Relaxed crystal structures

Pb2Hg3CrO8 (P21/c), relaxed in r2SCAN+rVV10:
{"group": "P2_1/c", "cell": {"a": 6.493, "b": 21.495, "c": 6.868, "beta": 108.96}, "sites": [["Pb", "4e", 0.0287, 0.0249, 0.2632], ["Pb", "4e", 0.1685, 0.1979, 0.4337], ["Hg", "4e", 0.0671, 0.1392, 0.8689], ["Hg", "4e", 0.3552, 0.7203, 0.5905], ["Hg", "4e", 0.4981, 0.5562, 0.6744], ["Cr", "4e", 0.41, 0.6107, 0.1355], ["O", "4e", 0.028, 0.716, 0.501], ["O", "4e", 0.178, 0.5415, 0.5822], ["O", "4e", 0.1753, 0.0676, 0.7292], ["O", "4e", 0.2571, 0.6424, 0.2566], ["O", "4e", 0.322, 0.2261, 0.8007], ["O", "4e", 0.336, 0.1045, 0.2111], ["O", "4e", 0.3149, 0.541, 0.0573], ["O", "4e", 0.4131, 0.6545, 0.9383]]}

PbAl2O4 (Ama2), relaxed in r2SCAN+rVV10:
{"group": "Ama2", "cell": {"a": 8.525, "b": 8.911, "c": 5.128}, "sites": [["Pb", "4b", 0.25, 0.4838, 0.138], ["Al", "8c", 0.0552, 0.1621, 1.116], ["O", "4a", 0, 0, 0.2815], ["O", "8c", 0.0563, 0.3171, 0.3287], ["O", "4b", 0.25, 0.1471, 1.0031]]}

Pb(SCN)2 (C2/c), relaxed in r2SCAN+rVV10:
{"group": "C2/c", "cell": {"a": 9.693, "b": 6.536, "c": 8.105, "beta": 88.12}, "sites": [["Pb", "4e", 0, 0.0988, 0.25], ["S", "8f", 0.2063, 0.4422, 0.1692], ["C", "8f", 0.1191, 0.6356, 0.1027], ["N", "8f", 0.0568, 0.7784, 0.0561]]}

PbC4F2 (P-1), relaxed in r2SCAN+rVV10:
{"group": "P-1", "cell": {"a": 4.243, "b": 4.243, "c": 16.786, "alpha": 87.53, "beta": 94.98, "gamma": 120}, "sites": [["Pb", "1a", 0, 0, 0], ["Pb", "2i", 0.4008, 0.6669, 0.1965], ["F", "2i", 0.3513, 0.6667, 0.0522], ["F", "2i", 0.0503, 0.0002, 0.1462], ["F", "2i", 0.7446, 0.3336, 0.2267], ["C", "2i", 0.4704, 0.0003, 0.4001], ["C", "2i", 0.8038, 0.0003, 0.4001], ["C", "2i", 0.1374, 0.3339, 0.4001], ["C", "2i", 0.1374, 0.6673, 0.4001], ["C", "2i", 0.4704, 0.3339, 0.4001], ["C", "2i", 0.8038, 0.6673, 0.4001]]}

Pb3C12ClF5 (P1), relaxed in r2SCAN+rVV10:
{"group": "P1", "cell": {"a": 4.246, "b": 4.246, "c": 18.201, "alpha": 87.72, "beta": 94.47, "gamma": 120}, "sites": [["Pb", "1a", 0, 0, 0], ["Pb", "1a", 0.395, 0.6658, 0.1857], ["Pb", "1a", 0.607, 0.3341, 0.8201], ["F", "1a", 0.3486, 0.6664, 0.0461], ["F", "1a", 0.0478, -0.0006, 0.1439], ["Cl", "1a", 0.757, 0.3321, 0.2722], ["F", "1a", 0.651, 0.3335, 0.9529], ["F", "1a", 0.9567, 0.0006, 0.8696], ["F", "1a", 0.2667, 0.6676, 0.7991], ["C", "1a", 0.4847, -0.002, 0.453], ["C", "1a", 0.8181, -0.002, 0.453], ["C", "1a", 0.1515, 0.3314, 0.453], ["C", "1a", 0.1515, 0.6648, 0.453], ["C", "1a", 0.4847, 0.3314, 0.453], ["C", "1a", 0.8181, 0.6648, 0.453], ["C", "1a", 0.2129, 0.0022, 0.6373], ["C", "1a", 0.5463, 0.0022, 0.6373], ["C", "1a", 0.8793, 0.3353, 0.6373], ["C", "1a", 0.8793, 0.6687, 0.6373], ["C", "1a", 0.2129, 0.3353, 0.6373], ["C", "1a", 0.5463, 0.6687, 0.6373]]}

Pb3C12ClF5 (P1), relaxed in r2SCAN:
{"group": "P1", "cell": {"a": 4.248, "b": 4.249, "c": 18.863, "alpha": 87.82, "beta": 94.3, "gamma": 120}, "sites": [["Pb", "1a", 0, 0, 0], ["Pb", "1a", 0.3933, 0.6661, 0.1811], ["Pb", "1a", 0.6086, 0.3339, 0.8247], ["F", "1a", 0.3482, 0.6665, 0.045], ["F", "1a", 0.0462, -0.0004, 0.1396], ["Cl", "1a", 0.7545, 0.3325, 0.2651], ["F", "1a", 0.6512, 0.3335, 0.9535], ["F", "1a", 0.958, 0.0004, 0.8733], ["F", "1a", 0.2674, 0.6673, 0.801], ["C", "1a", 0.4841, -0.0022, 0.451], ["C", "1a", 0.8175, -0.0022, 0.451], ["C", "1a", 0.1509, 0.3312, 0.451], ["C", "1a", 0.1509, 0.6645, 0.451], ["C", "1a", 0.4841, 0.3312, 0.451], ["C", "1a", 0.8175, 0.6645, 0.451], ["C", "1a", 0.2133, 0.0022, 0.638], ["C", "1a", 0.5467, 0.0022, 0.638], ["C", "1a", 0.8798, 0.3354, 0.638], ["C", "1a", 0.8798, 0.6687, 0.638], ["C", "1a", 0.2133, 0.3354, 0.638], ["C", "1a", 0.5467, 0.6687, 0.638]]}

Pb2SnC12F6 (P1), relaxed in r2SCAN+rVV10:
{"group": "P1", "cell": {"a": 4.251, "b": 4.253, "c": 16.506, "alpha": 87.1, "beta": 94.99, "gamma": 119.98}, "sites": [["Pb", "1a", 0, 0, 0], ["Sn", "1a", 0.4298, 0.7397, 0.1776], ["Pb", "1a", 0.5953, 0.3256, 0.8003], ["F", "1a", 0.3325, 0.6319, 0.049], ["F", "1a", 0.0149, -0.0781, 0.1599], ["F", "1a", 0.6637, 0.2457, 0.1214], ["F", "1a", 0.6382, 0.3146, 0.9435], ["F", "1a", 0.9481, -0.0052, 0.8541], ["F", "1a", 0.2548, 0.6634, 0.7724], ["C", "1a", 0.4705, 0.0106, 0.3908], ["C", "1a", 0.8039, 0.0106, 0.3908], ["C", "1a", 0.1372, 0.3439, 0.3909], ["C", "1a", 0.1372, 0.6772, 0.3909], ["C", "1a", 0.4706, 0.3439, 0.3908], ["C", "1a", 0.8039, 0.6772, 0.3909], ["C", "1a", 0.1983, 0.0034, 0.5943], ["C", "1a", 0.5317, 0.0034, 0.5943], ["C", "1a", 0.8647, 0.3364, 0.5943], ["C", "1a", 0.8647, 0.6698, 0.5943], ["C", "1a", 0.1983, 0.3364, 0.5943], ["C", "1a", 0.5317, 0.6698, 0.5943]]}

Pb2SnC12ClF5 (P1), no spin, relaxed in r2SCAN+rVV10:
{"group": "P1", "cell": {"a": 4.252, "b": 4.256, "c": 17.965, "alpha": 87.47, "beta": 94.45, "gamma": 119.97}, "sites": [["Pb", "1a", 0, 0, 0], ["Sn", "1a", 0.4219, 0.7368, 0.1627], ["Pb", "1a", 0.6009, 0.3245, 0.8119], ["F", "1a", 0.3288, 0.6278, 0.0442], ["F", "1a", 0.0046, 0.9154, 0.1411], ["F", "1a", 0.6581, 0.2418, 0.1113], ["F", "1a", 0.6381, 0.3089, 0.9493], ["F", "1a", 0.9498, 0.9924, 0.8577], ["Cl", "1a", 0.2418, 0.6633, 0.725], ["C", "1a", 0.4534, 0.0071, 0.3549], ["C", "1a", 0.7869, 0.0071, 0.3548], ["C", "1a", 0.1202, 0.3404, 0.3549], ["C", "1a", 0.1202, 0.6736, 0.3549], ["C", "1a", 0.4536, 0.3404, 0.3549], ["C", "1a", 0.7868, 0.6736, 0.3549], ["C", "1a", 0.1847, 0.0014, 0.5418], ["C", "1a", 0.5182, 0.0014, 0.5418], ["C", "1a", 0.8513, 0.3346, 0.5418], ["C", "1a", 0.8514, 0.668, 0.5418], ["C", "1a", 0.1848, 0.3346, 0.5418], ["C", "1a", 0.5181, 0.668, 0.5418]]}

Pb2GeC12F6 (P1), relaxed in r2SCAN:
{"group": "P1", "cell": {"a": 4.261, "b": 4.258, "c": 16.79, "alpha": 87.34, "beta": 94.27, "gamma": 119.98}, "sites": [["Pb", "1a", 0, 0, 0], ["Ge", "1a", 0.4405, 0.7661, 0.1676], ["Pb", "1a", 0.6193, 0.3251, 0.802], ["F", "1a", 0.358, 0.6236, 0.0527], ["F", "1a", 0.0875, 0.8965, 0.154], ["F", "1a", 0.729, 0.2103, 0.1205], ["F", "1a", 0.659, 0.3127, 0.9448], ["F", "1a", 0.9668, 0.9965, 0.8558], ["F", "1a", 0.2778, 0.6653, 0.7729], ["C", "1a", 0.5022, 0.0147, 0.3791], ["C", "1a", 0.8356, 0.0147, 0.3791], ["C", "1a", 0.1689, 0.348, 0.3791], ["C", "1a", 0.1688, 0.6813, 0.3791], ["C", "1a", 0.5022, 0.3481, 0.3791], ["C", "1a", 0.8355, 0.6813, 0.3791], ["C", "1a", 0.227, 0.0071, 0.589], ["C", "1a", 0.5604, 0.0071, 0.589], ["C", "1a", 0.8935, 0.3402, 0.589], ["C", "1a", 0.8935, 0.6736, 0.589], ["C", "1a", 0.227, 0.3402, 0.589], ["C", "1a", 0.5604, 0.6735, 0.589]]}

Pb6C24ClF11 (P1), relaxed in r2SCAN+rVV10:
{"group": "P1", "cell": {"a": 4.244, "b": 8.489, "c": 18.023, "alpha": 87.64, "beta": 94.47, "gamma": 120}, "sites": [["Pb", "1a", 0, 0, 0], ["Pb", "1a", -0.0031, 0.4983, -0.0041], ["Pb", "1a", 0.403, 0.3427, 0.1823], ["Pb", "1a", 0.3821, 0.8202, 0.1848], ["Pb", "1a", 0.6047, 0.1656, 0.8163], ["Pb", "1a", 0.6066, 0.6677, 0.8153], ["Cl", "1a", 0.7666, 0.1774, 0.2694], ["F", "1a", 0.7327, 0.6604, 0.2195], ["F", "1a", 0.3459, 0.3321, 0.0415], ["F", "1a", 0.3488, 0.8322, 0.0502], ["F", "1a", 0.0462, 0.0005, 0.1403], ["F", "1a", 0.0446, 0.4989, 0.138], ["F", "1a", 0.6492, 0.1653, 0.9512], ["F", "1a", 0.6498, 0.6665, 0.9493], ["F", "1a", 0.9555, -0.0001, 0.8655], ["F", "1a", 0.9549, 0.4999, 0.8639], ["F", "1a", 0.2649, 0.3334, 0.7928], ["F", "1a", 0.2651, 0.8338, 0.7922], ["C", "1a", 0.4851, 0.0022, 0.4437], ["C", "1a", 0.8184, 0.0022, 0.4437], ["C", "1a", 0.1521, 0.1688, 0.4443], ["C", "1a", 0.1517, 0.3354, 0.4439], ["C", "1a", 0.4851, 0.1688, 0.4443], ["C", "1a", 0.8184, 0.3354, 0.4439], ["C", "1a", 0.4845, 0.502, 0.4426], ["C", "1a", 0.818, 0.502, 0.4426], ["C", "1a", 0.1511, 0.6688, 0.442], ["C", "1a", 0.1516, 0.8356, 0.4425], ["C", "1a", 0.4845, 0.6688, 0.442], ["C", "1a", 0.818, 0.8356, 0.4425], ["C", "1a", 0.2118, 0.0011, 0.6297], ["C", "1a", 0.5452, 0.0011, 0.6297], ["C", "1a", 0.8783, 0.1676, 0.6298], ["C", "1a", 0.8782, 0.3343, 0.6297], ["C", "1a", 0.2118, 0.1676, 0.6298], ["C", "1a", 0.5452, 0.3343, 0.6298], ["C", "1a", 0.2118, 0.5011, 0.6296], ["C", "1a", 0.5452, 0.5011, 0.6296], ["C", "1a", 0.8782, 0.6676, 0.6295], ["C", "1a", 0.8782, 0.8344, 0.6295], ["C", "1a", 0.2117, 0.6676, 0.6295], ["C", "1a", 0.5452, 0.8344, 0.6295]]}

Pb9C36ClF17 (P1), relaxed in r2SCAN+rVV10:
{"group": "P1", "cell": {"a": 7.352, "b": 7.352, "c": 17.74, "alpha": 86.03, "beta": 93.9, "gamma": 120}, "sites": [["Pb", "1a", 0, 0, 0], ["Pb", "1a", 0.3319, 0.6681, 0], ["Pb", "1a", 0.6638, 0.3319, 0], ["Pb", "1a", 0.3521, 0.3307, 0.1879], ["Pb", "1a", 0.7041, 0.9787, 0.1879], ["Pb", "1a", 0.0001, 0.6267, 0.1879], ["Pb", "1a", 0.312, 0.021, 0.8144], ["Pb", "1a", 0.6454, 0.6876, 0.815], ["Pb", "1a", 0.9787, 0.3543, 0.815], ["Cl", "1a", 0.3607, 0.9697, 0.2673], ["F", "1a", 0.6895, 0.641, 0.2261], ["F", "1a", 0.0229, 0.3077, 0.2261], ["F", "1a", 0.3372, 0.3337, 0.0494], ["F", "1a", 0.6765, 0.9944, 0.0494], ["F", "1a", -0.0021, 0.6551, 0.0494], ["F", "1a", 0.0235, 0.9839, 0.142], ["F", "1a", 0.3472, 0.6602, 0.142], ["F", "1a", 0.6709, 0.3076, 0.142], ["F", "1a", 0.3267, 0.0055, 0.9514], ["F", "1a", 0.66, 0.6722, 0.9517], ["F", "1a", 0.9934, 0.3388, 0.9517], ["F", "1a", 0.9839, 0.0154, 0.8641], ["F", "1a", 0.3172, 0.6819, 0.8641], ["F", "1a", 0.6508, 0.3489, 0.8641], ["F", "1a", 0.3094, 0.3569, 0.7904], ["F", "1a", 0.6426, 0.0238, 0.7905], ["F", "1a", 0.9762, 0.6906, 0.7904], ["C", "1a", 0.1574, 0.1732, 0.4359], ["C", "1a", 0.1574, 0.5068, 0.4359], ["C", "1a", 0.1575, 0.8398, 0.4374], ["C", "1a", 0.4908, 0.1731, 0.4374], ["C", "1a", 0.4906, 0.5066, 0.4356], ["C", "1a", 0.4908, 0.8398, 0.4374], ["C", "1a", 0.8238, 0.1732, 0.4359], ["C", "1a", 0.824, 0.5066, 0.4356], ["C", "1a", 0.824, 0.84, 0.4356], ["C", "1a", 0.2686, 0.062, 0.4373], ["C", "1a", 0.2684, 0.3955, 0.4356], ["C", "1a", 0.2686, 0.7287, 0.4374], ["C", "1a", 0.6019, 0.0619, 0.4373], ["C", "1a", 0.6017, 0.3953, 0.4359], ["C", "1a", 0.6017, 0.7289, 0.4359], ["C", "1a", 0.935, 0.0621, 0.4356], ["C", "1a", 0.9351, 0.3955, 0.4356], ["C", "1a", 0.9353, 0.7289, 0.4359], ["C", "1a", 0.0693, 0.2648, 0.6253], ["C", "1a", 0.0694, 0.598, 0.6253], ["C", "1a", 0.0695, 0.9316, 0.6253], ["C", "1a", 0.4028, 0.2647, 0.6253], ["C", "1a", 0.4028, 0.5982, 0.6253], ["C", "1a", 0.4027, 0.9314, 0.6254], ["C", "1a", 0.7362, 0.2649, 0.6253], ["C", "1a", 0.736, 0.5981, 0.6252], ["C", "1a", 0.7361, 0.9314, 0.6253], ["C", "1a", 0.1805, 0.1536, 0.6253], ["C", "1a", 0.1804, 0.487, 0.6253], ["C", "1a", 0.1806, 0.8204, 0.6254], ["C", "1a", 0.5138, 0.1537, 0.6254], ["C", "1a", 0.514, 0.4871, 0.6252], ["C", "1a", 0.5138, 0.8202, 0.6254], ["C", "1a", 0.8473, 0.1538, 0.6253], ["C", "1a", 0.8472, 0.4869, 0.6252], ["C", "1a", 0.8471, 0.8204, 0.6252]]}

Pb9C36ClF17 (P1), relaxed in r2SCAN+rVV10:
{"group": "P1", "cell": {"a": 4.245, "b": 4.245, "c": 51.514, "alpha": 89.21, "beta": 91.54, "gamma": 120}, "sites": [["Pb", "1a", 0, 0, 0], ["Pb", "1a", 0.3539, 0.666, 0.0647], ["Pb", "1a", 0.7078, 0.3321, 0.1293], ["Pb", "1a", 0.0617, -0.0019, 0.194], ["Pb", "1a", 0.4159, 0.6642, 0.2591], ["Pb", "1a", 0.6461, 0.334, 0.9353], ["Pb", "1a", 0.2922, 0.6679, 0.8707], ["Pb", "1a", 0.9382, 0.002, 0.8057], ["Pb", "1a", 0.5844, 0.3357, 0.7423], ["Cl", "1a", 0.759, 0.3307, 0.2893], ["F", "1a", 0.3385, 0.6665, 0.0162], ["F", "1a", 0.0158, -0.0005, 0.0497], ["F", "1a", 0.6924, 0.3325, 0.0809], ["F", "1a", 0.3697, 0.6655, 0.1144], ["F", "1a", 0.0463, -0.0014, 0.1455], ["F", "1a", 0.7237, 0.3316, 0.1792], ["F", "1a", 0.4004, 0.6647, 0.2105], ["F", "1a", 0.0776, -0.0023, 0.2434], ["F", "1a", 0.6619, 0.3335, 0.9852], ["F", "1a", 0.9846, 0.0005, 0.9514], ["F", "1a", 0.3079, 0.6674, 0.9201], ["F", "1a", 0.6308, 0.3345, 0.8871], ["F", "1a", 0.9544, 0.0014, 0.8566], ["F", "1a", 0.2764, 0.6684, 0.8213], ["F", "1a", 0.5994, 0.3353, 0.7889], ["F", "1a", 0.9234, 0.0024, 0.7596], ["F", "1a", 0.2487, 0.6692, 0.7344], ["C", "1a", 0.4482, -0.0023, 0.3531], ["C", "1a", 0.7816, -0.0023, 0.3531], ["C", "1a", 0.115, 0.3311, 0.3531], ["C", "1a", 0.115, 0.6644, 0.3531], ["C", "1a", 0.4482, 0.3311, 0.3531], ["C", "1a", 0.7816, 0.6644, 0.3531], ["C", "1a", 0.1367, -0.002, 0.4182], ["C", "1a", 0.47, -0.002, 0.4182], ["C", "1a", 0.8034, 0.3313, 0.4182], ["C", "1a", 0.8034, 0.6647, 0.4182], ["C", "1a", 0.1367, 0.3313, 0.4182], ["C", "1a", 0.47, 0.6647, 0.4182], ["C", "1a", 0.4931, -0.0005, 0.4831], ["C", "1a", 0.8265, -0.0005, 0.4831], ["C", "1a", 0.1598, 0.3328, 0.4831], ["C", "1a", 0.1598, 0.6662, 0.4831], ["C", "1a", 0.4931, 0.3328, 0.4831], ["C", "1a", 0.8265, 0.6662, 0.4831], ["C", "1a", 0.1847, 0.0016, 0.5478], ["C", "1a", 0.5181, 0.0016, 0.5478], ["C", "1a", 0.8514, 0.3349, 0.5478], ["C", "1a", 0.8514, 0.6682, 0.5478], ["C", "1a", 0.1847, 0.3349, 0.5478], ["C", "1a", 0.5181, 0.6682, 0.5478], ["C", "1a", 0.5415, 0.0029, 0.6126], ["C", "1a", 0.8749, 0.0029, 0.6126], ["C", "1a", 0.2082, 0.3362, 0.6126], ["C", "1a", 0.2082, 0.6696, 0.6126], ["C", "1a", 0.5415, 0.3362, 0.6126], ["C", "1a", 0.8749, 0.6696, 0.6126], ["C", "1a", 0.2301, 0.0032, 0.6774], ["C", "1a", 0.5635, 0.0032, 0.6774], ["C", "1a", 0.8965, 0.3363, 0.6774], ["C", "1a", 0.8965, 0.6697, 0.6774], ["C", "1a", 0.23, 0.3363, 0.6774], ["C", "1a", 0.5635, 0.6697, 0.6774]]}

Pb9C36ClF17 (P1), relaxed in r2SCAN+rVV10:
{"group": "P1", "cell": {"a": 7.358, "b": 7.357, "c": 17.116, "alpha": 85.72, "beta": 94.37, "gamma": 120}, "sites": [["Pb", "1a", 0, 0, 0.995], ["Pb", "1a", 0.3341, 0.6636, 0.0183], ["Pb", "1a", 0.6675, 0.3303, 0.0183], ["Pb", "1a", 0.3811, 0.3317, 0.2185], ["Pb", "1a", 0.6649, 0.9739, 0.2189], ["Pb", "1a", 0.0233, 0.616, 0.2186], ["Pb", "1a", 0.317, 0.0199, 0.8171], ["Pb", "1a", 0.6366, 0.6796, 0.8175], ["Pb", "1a", 0.9768, 0.3601, 0.8174], ["Cl", "1a", 0.0139, 0.9806, 0.1562], ["F", "1a", 0.358, 0.9698, 0.2556], ["F", "1a", 0.6964, 0.638, 0.2561], ["F", "1a", 0.0282, 0.3012, 0.256], ["F", "1a", 0.3736, 0.3574, 0.0703], ["F", "1a", 0.6356, 0.991, 0.0715], ["F", "1a", 0.0073, 0.6237, 0.0706], ["F", "1a", 0.3508, 0.646, 0.1671], ["F", "1a", 0.6846, 0.3138, 0.1671], ["F", "1a", 0.3178, 0.0036, 0.9585], ["F", "1a", 0.6708, 0.6815, 0.959], ["F", "1a", 0.9928, 0.3261, 0.9589], ["F", "1a", 0.9821, 0.0153, 0.8578], ["F", "1a", 0.316, 0.6798, 0.8714], ["F", "1a", 0.6496, 0.3473, 0.8714], ["F", "1a", 0.308, 0.3576, 0.7893], ["F", "1a", 0.6388, 0.0229, 0.7895], ["F", "1a", 0.9733, 0.6883, 0.7894], ["C", "1a", 0.1586, 0.1734, 0.4229], ["C", "1a", 0.1585, 0.5069, 0.423], ["C", "1a", 0.1583, 0.84, 0.4228], ["C", "1a", 0.4918, 0.1736, 0.423], ["C", "1a", 0.4917, 0.5067, 0.423], ["C", "1a", 0.4919, 0.84, 0.423], ["C", "1a", 0.825, 0.1733, 0.423], ["C", "1a", 0.8253, 0.5068, 0.423], ["C", "1a", 0.8252, 0.8403, 0.4229], ["C", "1a", 0.2695, 0.0624, 0.4228], ["C", "1a", 0.2697, 0.3957, 0.423], ["C", "1a", 0.2695, 0.7289, 0.423], ["C", "1a", 0.6031, 0.0624, 0.423], ["C", "1a", 0.6029, 0.3955, 0.423], ["C", "1a", 0.6029, 0.7291, 0.423], ["C", "1a", 0.9362, 0.0622, 0.4228], ["C", "1a", 0.9362, 0.3957, 0.423], ["C", "1a", 0.9364, 0.7291, 0.4228], ["C", "1a", 0.064, 0.264, 0.619], ["C", "1a", 0.0641, 0.5973, 0.6189], ["C", "1a", 0.0642, 0.9308, 0.619], ["C", "1a", 0.3975, 0.2639, 0.6189], ["C", "1a", 0.3975, 0.5975, 0.6189], ["C", "1a", 0.3973, 0.9307, 0.6189], ["C", "1a", 0.7309, 0.2641, 0.6189], ["C", "1a", 0.7307, 0.5973, 0.6189], ["C", "1a", 0.7308, 0.9306, 0.619], ["C", "1a", 0.1752, 0.1528, 0.6189], ["C", "1a", 0.1751, 0.4863, 0.6189], ["C", "1a", 0.1753, 0.8197, 0.6189], ["C", "1a", 0.5085, 0.153, 0.6188], ["C", "1a", 0.5087, 0.4863, 0.6189], ["C", "1a", 0.5085, 0.8195, 0.6189], ["C", "1a", 0.842, 0.153, 0.619], ["C", "1a", 0.8419, 0.4861, 0.6189], ["C", "1a", 0.8418, 0.8196, 0.619]]}
